Relaxed structures from a DFT study of Al on Hf's site in a stack of monoclinic HfO2(010) between TiN(001) electrodes

They can include metastable forms and reference structures, such as a clean host or a free molecule. Learned potentials proposed many of the starting structures, and made any amorphous part.

A periodic cell (AlHf55N60O112Ti60), relaxed in r2SCAN:
288
Lattice="10.59 0 0 3.6134 10.0883 0 0.1023 0.1834 29.9502" pbc="T T T"
Ti 7.378 0.646 0.035
Ti 3.294 1.371 0.017
Ti 5.706 3.162 0.049
N 10.065 4.46 -0.001
Ti 8.029 4.88 0.017
N 5.961 5.288 0.021
N 12.422 6.141 0.022
Ti 6.286 7.388 0.019
N 6.581 9.462 0.015
N 9.416 0.228 0.063
N 5.31 1.071 0.063
Ti 9.703 2.347 0.066
Ti 1.482 4.095 0.059
N 10.713 8.647 0.065
Ti 4.481 9.821 0.064
Ti 12.7 8.233 0.165
N 7.379 0.663 2.133
N 3.269 1.492 2.081
Ti 1.213 1.912 2.091
N 9.748 2.353 2.116
Ti 7.698 2.775 2.123
N 5.641 3.182 2.1
Ti 3.584 3.614 2.066
N 1.526 4.017 2.108
Ti 10.068 4.463 2.113
N 8.009 4.87 2.1
Ti 5.955 5.29 2.109
N 3.898 5.702 2.092
Ti 12.422 6.105 2.14
N 10.374 6.549 2.123
Ti 8.32 6.966 2.114
N 6.273 7.374 2.1
Ti 4.228 7.785 2.099
N 12.739 8.226 2.131
N 8.626 9.061 2.126
Ti 6.588 9.469 2.125
N 4.515 9.897 2.113
Ti 9.429 0.263 2.152
Ti 5.319 1.066 2.15
Ti 10.658 8.642 2.165
N 9.435 0.242 4.235
N 5.325 1.083 4.239
Ti 3.268 1.504 4.213
N 1.217 1.918 4.2
Ti 9.75 2.347 4.222
N 7.692 2.768 4.234
Ti 5.636 3.194 4.19
N 3.585 3.597 4.209
Ti 1.528 4.025 4.213
N 10.062 4.447 4.246
Ti 8.009 4.867 4.247
N 5.953 5.278 4.227
Ti 3.902 5.692 4.239
N 12.432 6.122 4.245
N 8.321 6.963 4.248
Ti 6.265 7.371 4.241
N 4.209 7.798 4.213
Ti 12.738 8.226 4.247
N 6.573 9.481 4.235
Ti 4.516 9.898 4.214
Ti 7.385 0.668 4.263
Ti 10.369 6.545 4.279
N 10.683 8.651 4.266
Ti 8.634 9.051 4.262
Ti 9.451 0.251 6.326
Ti 5.326 1.11 6.325
N 3.271 1.496 6.325
Ti 1.231 1.933 6.292
N 9.749 2.343 6.33
Ti 7.671 2.777 6.34
Ti 3.588 3.583 6.331
N 1.534 4.02 6.34
Ti 5.944 5.254 6.347
N 3.895 5.692 6.34
N 6.263 7.367 6.34
Ti 4.214 7.792 6.321
N 12.746 8.231 6.339
N 4.522 9.903 6.319
N 7.386 0.671 6.369
N 5.63 3.183 6.377
Ti 10.063 4.438 6.393
N 8 4.858 6.361
Ti 12.429 6.117 6.364
N 10.378 6.544 6.362
Ti 8.326 6.952 6.396
Ti 10.673 8.652 6.394
N 8.631 9.075 6.358
Ti 6.579 9.479 6.356
Ti 7.394 0.786 8.426
Ti 3.257 1.512 8.399
N 1.229 1.923 8.369
Ti 9.804 2.277 8.386
Ti 1.557 3.977 8.398
Ti 7.931 4.763 8.418
Ti 3.908 5.685 8.404
Ti 10.417 6.53 8.388
Ti 6.199 7.347 8.388
N 4.211 7.8 8.399
Ti 12.821 8.283 8.381
Ti 8.614 9.158 8.38
Ti 4.514 9.918 8.379
N 9.466 0.247 8.469
N 5.331 1.092 8.456
N 7.67 2.772 8.456
N 3.553 3.578 8.454
N 5.938 5.258 8.54
N 12.439 6.156 8.546
N 6.573 9.452 8.541
N 10.057 4.429 8.588
N 8.348 6.955 8.551
N 10.671 8.677 8.555
Ti 5.57 3.152 8.668
O 3.223 1.312 10.447
O 7.725 0.634 10.548
O 9.926 2.248 10.475
O 3.855 5.665 10.482
O 6.382 7.301 10.52
O 4.511 9.889 10.463
O 5.226 3.36 10.617
O 12.113 4.232 10.605
O 7.994 4.913 10.592
O 12.653 8.348 10.566
O 10.443 6.569 10.668
Hf 8.34 6.887 10.733
Hf 10.65 8.949 10.732
O 8.58 8.974 10.694
Hf 10.014 4.144 10.792
Hf 6.414 9.484 10.791
Hf 12.628 6.301 10.875
Hf 9.707 0.337 11.196
Hf 5.679 5.264 11.327
Hf 3.206 3.016 11.421
O 5.21 6.706 12.638
O 1.641 2.597 12.672
O 9.706 4.211 12.812
O 4.118 4.286 12.825
O 12.565 6.147 12.842
O 10.973 8.987 12.782
O 6.298 9.355 12.846
O 9.316 1.408 12.935
O 4.184 1.733 12.912
O 6.74 4.315 12.916
O 8.529 6.83 12.854
O 3.345 9.142 12.884
Hf 10.738 2.752 13.878
Hf 5.432 3.052 13.915
Hf 4.802 8.107 13.854
Hf 9.896 7.831 14.03
Hf 8.239 5.034 14.172
Hf 3.719 0.308 14.305
Hf 2.895 5.232 14.335
Hf 12.701 10.002 14.326
O 5.527 1.223 14.936
O 10.727 1.093 15.037
O 9.949 6.132 14.968
O 4.49 6.308 15.065
O 1.498 3.852 15.173
O 8.573 8.864 15.159
O 9.437 3.738 15.405
O 4.203 3.774 15.407
O 6.842 3.776 15.366
O 11.233 8.79 15.381
O 5.972 8.947 15.392
O 3.327 8.775 15.49
O 7.276 6.29 15.566
O 8.169 1.168 15.724
O 2.768 1.314 15.7
O 12.518 6.314 15.722
Hf 6.464 0.175 16.414
Hf 5.612 5.204 16.398
Hf 10.91 5.096 16.489
Hf 1.1 0.203 16.569
Hf 7.315 7.936 16.819
Hf 2.869 2.95 16.941
Hf 8.242 2.877 16.897
Hf 12.622 7.926 16.921
O 5.661 6.904 17.537
O 6.489 1.839 17.553
O 1.12 1.989 17.649
O 10.885 6.872 17.554
O 1.861 4.503 17.762
O 8.75 9.305 17.787
O 4.404 4.288 17.915
O 9.746 4.179 17.992
O 7.03 4.296 17.951
O 11.392 9.34 17.997
O 3.471 9.356 17.967
O 6.124 9.354 17.974
O 3.841 1.842 18.315
O 8.27 6.85 18.278
O 9.104 1.827 18.39
O 2.977 6.909 18.37
Hf 5.576 2.909 19.013
Hf 4.697 7.931 19.035
Hf 9.959 7.932 18.989
Al 10.649 2.74 19.115
Hf 2.943 5.126 19.409
Hf 8.294 5.098 19.432
Hf 7.401 10.204 19.427
Hf 12.681 10.194 19.468
O 5.525 1.162 20.122
O 10.78 1.195 20.111
O 4.689 6.192 20.102
O 9.956 6.213 20.125
O 1.45 3.731 20.253
O 6.842 3.734 20.479
O 9.478 3.676 20.544
O 5.958 8.814 20.466
O 8.602 8.811 20.524
O 11.243 8.78 20.5
O 4.176 3.753 20.564
O 3.316 8.8 20.568
O 2.872 1.144 20.894
O 7.311 6.19 20.87
O 12.643 6.169 20.923
O 8.152 1.131 20.984
Hf 10.907 5.077 21.493
Hf 1.098 0.166 21.554
Hf 5.616 5.139 21.574
Hf 10.038 10.202 21.607
Hf 2.899 2.838 22.003
Hf 7.313 7.905 21.97
Hf 12.612 7.906 22.003
Hf 8.237 2.848 22.091
O 1.163 1.869 22.676
O 10.935 6.796 22.727
O 5.585 6.875 22.693
O 6.469 1.781 22.832
O 1.753 4.255 23.036
O 9.614 4.334 23.01
O 3.445 9.398 23.047
O 6.946 4.237 23.093
O 4.327 4.278 23.095
O 6.128 9.334 23.063
O 8.734 9.328 23.079
O 11.406 9.281 23.114
O 8.251 6.854 23.424
O 9.28 1.82 23.542
O 3.747 1.829 23.567
O 2.961 6.957 23.575
Hf 9.955 7.879 24.137
Hf 4.713 8.106 24.126
Hf 5.472 2.894 24.243
Hf 10.89 3.041 24.18
Hf 3.004 5.197 24.501
Hf 8.18 5.136 24.563
Hf 7.353 10.064 24.601
Hf 12.616 10.093 24.625
O 11.862 4.774 25.424
O 5.192 1.245 25.514
O 4.748 6.561 25.515
O 0.925 1.845 25.63
O 9.37 3.764 25.617
O 6.799 3.915 25.593
O 9.628 6.333 25.568
O 8.564 8.708 25.585
O 11.149 8.868 25.559
O 5.867 9.057 25.605
O 4.135 3.968 25.713
O 3.302 8.861 25.677
O 7.967 1.338 25.753
Hf 10.002 10.142 26.602
Hf 6.033 5.428 26.895
Hf 10.53 4.854 27.01
Hf 7.915 2.853 27.191
Hf 8.499 7.26 27.208
Hf 4.585 8.138 27.168
Hf 1.162 1.82 27.606
O 8.13 5.055 27.727
O 6.445 7.353 27.747
O 3.187 1.813 27.806
Hf 3.72 3.742 27.753
O 4.127 5.924 27.849
O 9.879 2.79 27.878
O 5.836 3.509 27.885
O 1.642 4.032 27.871
O 10.385 6.633 27.924
O 4.502 9.98 27.935
O 7.331 1.073 28.05
O 8.915 9.145 27.981
N 4.286 7.987 29.784
N 1.289 2.058 29.89
N 7.809 2.966 29.903
N 3.692 3.786 29.882
Ti 3.998 5.977 29.937
Ti 10.498 6.741 29.93
N 8.423 7.146 29.881
Ti 8.755 9.264 29.946

A periodic cell (Hf56N60O112Ti60), relaxed in HSE06:
288
Lattice="10.59 0 0 3.6134 10.0883 0 0.1023 0.1834 29.9502" pbc="T T T"
N 10.06 4.471 0.013
Ti 3.905 5.82 0.027
Ti 10.387 6.564 0.012
Ti 8.656 9.079 0.042
N 6.577 9.47 0.046
N 9.412 0.228 0.096
Ti 7.37 0.648 0.072
N 5.3 1.073 0.093
Ti 3.299 1.351 0.057
Ti 9.678 2.347 0.113
Ti 5.72 3.171 0.097
Ti 12.059 4.123 0.107
Ti 8.033 4.89 0.065
N 5.954 5.293 0.059
N 12.414 6.146 0.05
Ti 6.273 7.392 0.067
N 10.71 8.649 0.1
Ti 4.472 9.801 0.099
Ti 12.691 8.235 0.208
N 7.376 0.665 2.147
N 3.266 1.492 2.093
Ti 1.217 1.918 2.114
N 9.746 2.357 2.133
Ti 7.692 2.783 2.134
N 5.636 3.186 2.119
Ti 3.576 3.625 2.082
N 1.523 4.016 2.127
Ti 10.072 4.47 2.119
N 8.004 4.873 2.122
Ti 5.954 5.292 2.136
N 3.896 5.703 2.11
N 10.371 6.551 2.139
Ti 8.313 6.971 2.136
N 6.273 7.373 2.126
Ti 4.231 7.785 2.089
N 8.619 9.064 2.143
N 4.509 9.902 2.129
Ti 9.42 0.271 2.176
Ti 5.31 1.065 2.179
Ti 12.415 6.097 2.159
N 12.733 8.23 2.153
Ti 10.642 8.638 2.187
Ti 6.594 9.465 2.153
N 9.432 0.243 4.232
N 5.323 1.083 4.239
Ti 3.256 1.512 4.216
N 1.213 1.918 4.199
Ti 9.747 2.346 4.21
N 7.692 2.767 4.237
Ti 5.642 3.21 4.185
N 3.583 3.597 4.209
Ti 1.518 4.035 4.195
N 10.06 4.446 4.248
N 5.949 5.279 4.228
N 12.43 6.124 4.247
N 4.205 7.798 4.217
N 6.569 9.484 4.234
Ti 4.492 9.888 4.221
Ti 7.404 0.676 4.28
Ti 8.01 4.863 4.259
Ti 3.9 5.697 4.257
Ti 10.368 6.539 4.303
N 8.317 6.963 4.251
Ti 6.25 7.359 4.251
Ti 12.74 8.228 4.254
N 10.68 8.655 4.266
Ti 8.638 9.04 4.258
Ti 9.448 0.249 6.307
Ti 5.319 1.105 6.293
N 3.266 1.497 6.31
Ti 1.238 1.945 6.259
N 9.748 2.342 6.313
Ti 7.667 2.777 6.33
Ti 3.58 3.586 6.314
N 1.533 4.016 6.321
N 7.997 4.858 6.345
Ti 5.944 5.259 6.333
N 3.891 5.693 6.328
N 10.375 6.545 6.341
N 6.261 7.364 6.324
Ti 4.215 7.779 6.316
N 12.743 8.23 6.325
N 8.63 9.076 6.337
Ti 6.594 9.471 6.34
N 4.522 9.902 6.304
N 7.385 0.666 6.355
N 5.627 3.184 6.369
Ti 10.068 4.447 6.397
Ti 12.416 6.11 6.355
Ti 8.329 6.953 6.385
Ti 10.652 8.643 6.386
N 1.228 1.928 8.336
Ti 10.426 6.519 8.346
Ti 6.171 7.35 8.348
Ti 12.851 8.298 8.342
Ti 8.609 9.185 8.342
Ti 4.511 9.927 8.337
Ti 7.398 0.803 8.381
N 5.33 1.081 8.428
Ti 3.255 1.527 8.363
Ti 9.813 2.256 8.351
N 7.674 2.766 8.438
N 3.54 3.576 8.441
Ti 1.558 3.95 8.366
Ti 7.908 4.733 8.377
Ti 3.913 5.662 8.368
N 4.208 7.796 8.388
N 9.463 0.243 8.456
N 5.935 5.259 8.533
N 12.437 6.153 8.531
N 8.354 6.953 8.52
N 10.667 8.671 8.526
N 6.575 9.451 8.512
Ti 5.556 3.142 8.592
N 10.053 4.425 8.563
O 3.195 1.329 10.414
O 9.931 2.243 10.445
O 4.514 9.884 10.424
O 7.725 0.627 10.515
O 3.852 5.629 10.467
O 6.383 7.31 10.473
O 12.648 8.34 10.535
O 5.223 3.344 10.592
O 12.106 4.224 10.57
O 7.981 4.915 10.566
Hf 8.338 6.891 10.645
Hf 10.006 4.144 10.734
O 10.443 6.565 10.651
Hf 10.65 8.943 10.67
O 8.58 8.973 10.675
Hf 6.422 9.487 10.726
Hf 12.628 6.292 10.823
Hf 9.706 0.327 11.13
Hf 5.709 5.231 11.244
Hf 3.222 3.041 11.362
O 5.275 6.665 12.59
O 1.687 2.699 12.709
O 9.701 4.189 12.781
O 4.134 4.267 12.813
O 12.584 6.134 12.821
O 8.538 6.812 12.835
O 10.969 8.987 12.756
O 6.297 9.342 12.806
O 9.351 1.381 12.9
O 4.197 1.715 12.871
O 6.756 4.275 12.878
O 3.342 9.1 12.852
Hf 10.729 2.731 13.843
Hf 4.822 8.061 13.77
Hf 5.442 3.027 13.864
Hf 9.901 7.827 13.976
Hf 8.242 5.03 14.098
Hf 3.744 0.285 14.243
Hf 2.892 5.178 14.284
Hf 12.717 9.972 14.281
O 5.551 1.194 14.884
O 9.971 6.121 14.921
O 10.748 1.046 14.987
O 4.48 6.27 15.001
O 8.592 8.85 15.138
O 1.497 3.817 15.229
O 6.825 3.777 15.341
O 5.989 8.883 15.341
O 4.203 3.736 15.383
O 9.428 3.721 15.357
O 11.253 8.756 15.362
O 3.329 8.735 15.467
O 7.285 6.259 15.572
O 8.164 1.15 15.695
O 2.812 1.253 15.672
O 12.561 6.213 15.791
Hf 6.467 0.154 16.381
Hf 10.882 5.12 16.426
Hf 5.589 5.205 16.367
Hf 4.731 10.166 16.472
Hf 8.166 2.883 16.832
Hf 7.319 7.917 16.8
Hf 2.872 2.919 16.87
Hf 12.622 7.903 16.908
O 1.159 1.85 17.522
O 6.449 1.833 17.518
O 5.637 6.9 17.509
O 10.875 6.86 17.542
O 8.756 9.292 17.773
O 4.31 4.294 17.881
O 9.595 4.256 17.887
O 3.47 9.32 17.945
O 1.66 4.277 17.959
O 6.95 4.285 17.957
O 6.129 9.323 17.96
O 11.399 9.318 17.988
O 3.808 1.846 18.31
O 9.079 1.828 18.339
O 8.243 6.869 18.302
O 2.967 6.872 18.372
Hf 5.541 2.915 19.004
Hf 10.807 2.889 19.017
Hf 4.694 7.925 19.035
Hf 9.956 7.932 18.994
Hf 8.234 5.129 19.438
Hf 7.398 10.202 19.426
Hf 2.959 5.14 19.462
Hf 12.675 10.197 19.455
O 5.523 1.165 20.105
O 10.795 1.163 20.102
O 4.687 6.187 20.111
O 9.956 6.206 20.116
O 1.525 3.766 20.466
O 6.825 3.751 20.479
O 5.956 8.825 20.465
O 8.602 8.823 20.532
O 11.243 8.808 20.498
O 9.457 3.749 20.557
O 4.183 3.761 20.577
O 3.314 8.809 20.565
O 2.875 1.157 20.904
O 7.296 6.205 20.888
O 12.636 6.205 20.945
O 8.162 1.154 20.975
Hf 6.428 0.134 21.616
Hf 1.12 0.156 21.594
Hf 5.619 5.139 21.613
Hf 10.894 5.15 21.581
Hf 7.313 7.914 21.997
Hf 12.624 7.941 22.032
Hf 2.898 2.85 22.056
Hf 8.23 2.856 22.122
O 1.169 1.865 22.7
O 5.59 6.884 22.712
O 6.472 1.801 22.834
O 10.937 6.837 22.754
O 9.616 4.335 23.034
O 6.948 4.247 23.118
O 1.752 4.257 23.114
O 4.324 4.277 23.12
O 6.126 9.337 23.077
O 8.731 9.338 23.09
O 11.405 9.305 23.127
O 3.447 9.395 23.056
O 8.262 6.861 23.435
O 3.752 1.831 23.609
O 9.278 1.832 23.565
O 2.962 6.962 23.587
Hf 10.888 3.05 24.233
Hf 9.941 7.906 24.178
Hf 4.705 8.11 24.169
Hf 5.468 2.902 24.291
Hf 3.008 5.217 24.562
Hf 8.174 5.16 24.616
Hf 7.352 10.072 24.632
Hf 12.61 10.109 24.665
O 5.2 1.244 25.539
O 11.875 4.818 25.487
O 9.382 3.791 25.645
O 6.807 3.907 25.625
O 9.618 6.357 25.598
O 4.713 6.575 25.552
O 8.566 8.727 25.609
O 11.146 8.889 25.578
O 5.869 9.064 25.619
O 0.931 1.883 25.678
O 4.152 3.977 25.743
O 3.307 8.884 25.693
O 7.981 1.341 25.802
Hf 10.002 10.149 26.649
Hf 6.031 5.429 26.927
Hf 10.531 4.861 27.066
Hf 4.58 8.14 27.228
Hf 7.912 2.865 27.253
Hf 8.489 7.266 27.253
Hf 1.161 1.833 27.677
Hf 3.716 3.751 27.817
O 8.122 5.063 27.757
O 6.433 7.358 27.773
O 3.186 1.824 27.853
O 9.876 2.806 27.913
O 5.833 3.524 27.919
O 1.64 4.037 27.913
O 4.133 5.923 27.881
O 10.374 6.646 27.958
O 8.913 9.145 28.011
O 4.505 9.986 27.965
O 7.322 1.081 28.088
N 4.276 7.991 29.785
N 1.285 2.059 29.923
N 7.805 2.971 29.917
N 3.686 3.79 29.92
N 8.42 7.148 29.911

A periodic cell (AlHf55N60O112Ti60), relaxed in HSE06:
288
Lattice="10.59 0 0 3.6134 10.0883 0 0.1023 0.1834 29.9502" pbc="T T T"
Ti 3.301 1.347 0.042
N 10.062 4.465 0.02
Ti 3.909 5.821 0.014
Ti 10.385 6.554 -0.001
Ti 8.659 9.074 0.025
N 6.581 9.468 0.043
N 9.414 0.222 0.093
Ti 7.376 0.643 0.055
N 5.3 1.068 0.09
Ti 9.68 2.349 0.106
Ti 5.72 3.172 0.089
Ti 1.475 4.114 0.1
Ti 8.036 4.882 0.051
N 5.958 5.291 0.059
N 12.419 6.142 0.05
Ti 6.282 7.383 0.064
N 10.714 8.643 0.097
Ti 4.475 9.8 0.097
Ti 12.695 8.232 0.209
N 7.377 0.661 2.14
N 3.269 1.489 2.085
Ti 1.218 1.915 2.112
N 9.749 2.354 2.13
Ti 7.696 2.775 2.134
N 5.639 3.182 2.11
Ti 3.577 3.623 2.079
N 1.525 4.012 2.123
Ti 10.075 4.466 2.119
N 8.008 4.869 2.116
Ti 5.957 5.288 2.133
N 3.9 5.7 2.104
N 10.374 6.547 2.136
Ti 8.319 6.97 2.138
N 6.276 7.369 2.123
Ti 4.235 7.782 2.106
N 8.622 9.06 2.137
N 4.512 9.898 2.127
Ti 9.421 0.268 2.174
Ti 5.316 1.059 2.176
Ti 12.417 6.094 2.16
N 12.735 8.226 2.153
Ti 10.643 8.634 2.185
Ti 6.598 9.459 2.151
N 9.434 0.239 4.231
N 5.325 1.079 4.237
Ti 3.259 1.507 4.223
N 1.216 1.915 4.197
Ti 9.75 2.341 4.21
N 7.694 2.763 4.235
Ti 5.645 3.205 4.17
N 3.587 3.592 4.204
Ti 1.521 4.03 4.192
N 10.063 4.442 4.248
N 5.953 5.274 4.225
N 12.433 6.12 4.244
Ti 6.255 7.357 4.247
N 4.207 7.795 4.22
N 6.572 9.48 4.233
Ti 4.496 9.886 4.219
Ti 7.405 0.672 4.28
Ti 8.013 4.857 4.263
Ti 3.904 5.694 4.256
Ti 10.371 6.535 4.303
N 8.321 6.958 4.251
Ti 12.742 8.226 4.253
N 10.682 8.65 4.263
Ti 8.639 9.035 4.257
Ti 9.453 0.247 6.304
Ti 5.319 1.113 6.29
N 3.27 1.492 6.313
Ti 1.245 1.941 6.261
N 9.751 2.338 6.316
Ti 7.664 2.776 6.327
Ti 3.591 3.578 6.307
N 1.538 4.011 6.324
N 8.001 4.852 6.346
Ti 5.95 5.246 6.328
N 3.895 5.689 6.328
Ti 12.417 6.103 6.348
N 10.377 6.539 6.343
N 6.264 7.358 6.327
Ti 4.22 7.778 6.311
N 12.746 8.226 6.326
N 8.631 9.072 6.343
Ti 6.597 9.469 6.339
N 4.526 9.898 6.307
N 7.388 0.663 6.357
N 5.63 3.18 6.362
Ti 10.068 4.44 6.392
Ti 8.331 6.943 6.381
Ti 10.653 8.639 6.382
N 1.233 1.924 8.341
Ti 10.424 6.521 8.348
Ti 12.848 8.296 8.344
Ti 8.609 9.168 8.348
Ti 4.513 9.92 8.345
N 9.466 0.239 8.444
Ti 7.397 0.795 8.384
N 5.335 1.076 8.425
Ti 3.259 1.52 8.367
Ti 9.821 2.248 8.356
N 7.671 2.763 8.435
N 3.547 3.574 8.426
Ti 1.561 3.95 8.371
Ti 7.915 4.733 8.382
Ti 3.917 5.658 8.368
Ti 6.181 7.346 8.353
N 4.212 7.793 8.381
N 5.939 5.253 8.511
N 12.437 6.15 8.518
N 8.355 6.949 8.524
N 10.667 8.666 8.522
N 6.577 9.442 8.519
N 10.06 4.418 8.565
Ti 5.556 3.15 8.654
O 3.219 1.309 10.416
O 9.925 2.235 10.439
O 3.857 5.662 10.445
O 4.513 9.884 10.429
O 7.734 0.619 10.513
O 6.384 7.293 10.492
O 12.651 8.339 10.534
O 5.218 3.362 10.585
O 1.525 4.218 10.568
O 8 4.905 10.56
O 10.443 6.562 10.632
Hf 8.341 6.874 10.687
Hf 10.65 8.938 10.689
O 8.578 8.961 10.65
Hf 10.012 4.131 10.757
Hf 12.628 6.29 10.835
Hf 6.415 9.478 10.76
Hf 9.709 0.328 11.169
Hf 5.665 5.265 11.313
Hf 3.207 3 11.414
O 5.206 6.711 12.618
O 1.642 2.609 12.663
O 10.94 8.963 12.74
O 9.699 4.199 12.79
O 4.123 4.281 12.807
O 12.574 6.12 12.803
O 8.538 6.824 12.831
O 6.302 9.36 12.828
O 9.337 1.401 12.914
O 4.187 1.735 12.902
O 6.736 4.313 12.902
O 3.341 9.135 12.878
Hf 4.808 8.109 13.838
Hf 10.736 2.761 13.865
Hf 5.431 3.057 13.911
Hf 9.892 7.834 14.014
Hf 8.242 5.041 14.149
Hf 3.716 0.312 14.297
Hf 2.894 5.237 14.316
Hf 12.72 10.018 14.324
O 5.514 1.23 14.934
O 10.722 1.106 15.037
O 9.941 6.134 14.957
O 4.487 6.315 15.05
O 8.573 8.873 15.147
O 1.495 3.863 15.163
O 9.433 3.746 15.392
O 4.198 3.789 15.396
O 6.837 3.791 15.357
O 11.238 8.807 15.358
O 5.975 8.957 15.38
O 3.334 8.79 15.489
O 7.27 6.295 15.559
O 8.159 1.18 15.71
O 2.763 1.319 15.695
O 12.511 6.321 15.703
Hf 6.468 0.181 16.407
Hf 5.61 5.214 16.39
Hf 10.912 5.104 16.479
Hf 1.105 0.206 16.566
Hf 7.315 7.937 16.814
Hf 8.239 2.884 16.89
Hf 2.871 2.953 16.936
Hf 12.623 7.926 16.911
O 5.665 6.909 17.534
O 10.891 6.878 17.549
O 6.496 1.84 17.554
O 1.127 1.991 17.65
O 1.861 4.504 17.756
O 8.754 9.302 17.783
O 4.403 4.284 17.911
O 9.743 4.18 17.984
O 7.029 4.293 17.951
O 11.397 9.337 17.988
O 3.474 9.356 17.967
O 6.126 9.352 17.971
O 3.845 1.844 18.313
O 8.275 6.854 18.275
O 9.11 1.832 18.382
O 2.984 6.911 18.363
Hf 5.574 2.909 19.014
Hf 4.695 7.931 19.038
Hf 9.958 7.932 18.988
Al 10.65 2.741 19.105
Hf 3.788 0.122 19.429
Hf 2.941 5.131 19.41
Hf 8.295 5.101 19.432
Hf 12.684 10.204 19.465
O 5.518 1.165 20.128
O 10.773 1.205 20.117
O 4.68 6.195 20.11
O 9.95 6.216 20.128
O 1.444 3.744 20.259
O 6.836 3.743 20.484
O 5.956 8.823 20.469
O 8.6 8.82 20.527
O 11.242 8.793 20.499
O 9.467 3.691 20.551
O 4.17 3.761 20.571
O 3.314 8.812 20.566
O 2.867 1.148 20.899
O 7.303 6.192 20.871
O 12.632 6.173 20.92
O 8.149 1.137 20.988
Hf 10.904 5.081 21.499
Hf 1.097 0.173 21.558
Hf 5.616 5.14 21.581
Hf 10.041 10.208 21.612
Hf 2.899 2.838 22.016
Hf 7.312 7.901 21.975
Hf 12.608 7.907 22.006
Hf 8.238 2.85 22.102
O 1.172 1.866 22.695
O 10.94 6.8 22.735
O 5.594 6.873 22.703
O 6.477 1.782 22.844
O 9.62 4.322 23.021
O 3.442 9.39 23.047
O 1.755 4.25 23.055
O 6.948 4.233 23.11
O 4.33 4.27 23.109
O 6.128 9.328 23.07
O 8.735 9.322 23.086
O 11.404 9.276 23.12
O 8.259 6.854 23.431
O 3.758 1.827 23.578
O 9.283 1.82 23.563
O 2.969 6.952 23.573
Hf 9.954 7.878 24.149
Hf 4.708 8.105 24.129
Hf 10.892 3.04 24.202
Hf 5.476 2.892 24.261
Hf 3.01 5.199 24.517
Hf 8.179 5.142 24.584
Hf 7.363 10.061 24.601
Hf 12.608 10.095 24.636
O 11.875 4.79 25.449
O 5.194 1.238 25.527
O 4.73 6.58 25.539
O 9.376 3.775 25.639
O 6.807 3.904 25.615
O 9.629 6.338 25.588
O 8.572 8.715 25.601
O 11.146 8.875 25.566
O 5.872 9.057 25.611
O 0.94 1.886 25.674
O 4.15 3.986 25.739
O 3.311 8.881 25.677
O 7.973 1.329 25.791
Hf 10.001 10.139 26.626
Hf 6.031 5.425 26.906
Hf 10.537 4.855 27.028
Hf 7.915 2.858 27.223
Hf 8.493 7.254 27.224
Hf 4.611 8.161 27.162
Hf 1.159 1.831 27.657
Hf 3.719 3.754 27.794
O 8.122 5.054 27.756
O 6.444 7.351 27.769
O 3.186 1.824 27.863
O 9.876 2.799 27.91
O 5.834 3.521 27.916
O 1.641 4.035 27.904
O 4.139 5.923 27.885
O 10.374 6.629 27.954
O 8.92 9.133 28.007
O 4.505 9.982 27.966
O 7.318 1.077 28.081
N 4.281 7.989 29.82
N 1.288 2.056 29.924
N 7.807 2.966 29.923
N 3.69 3.79 29.912
N 8.425 7.142 29.917
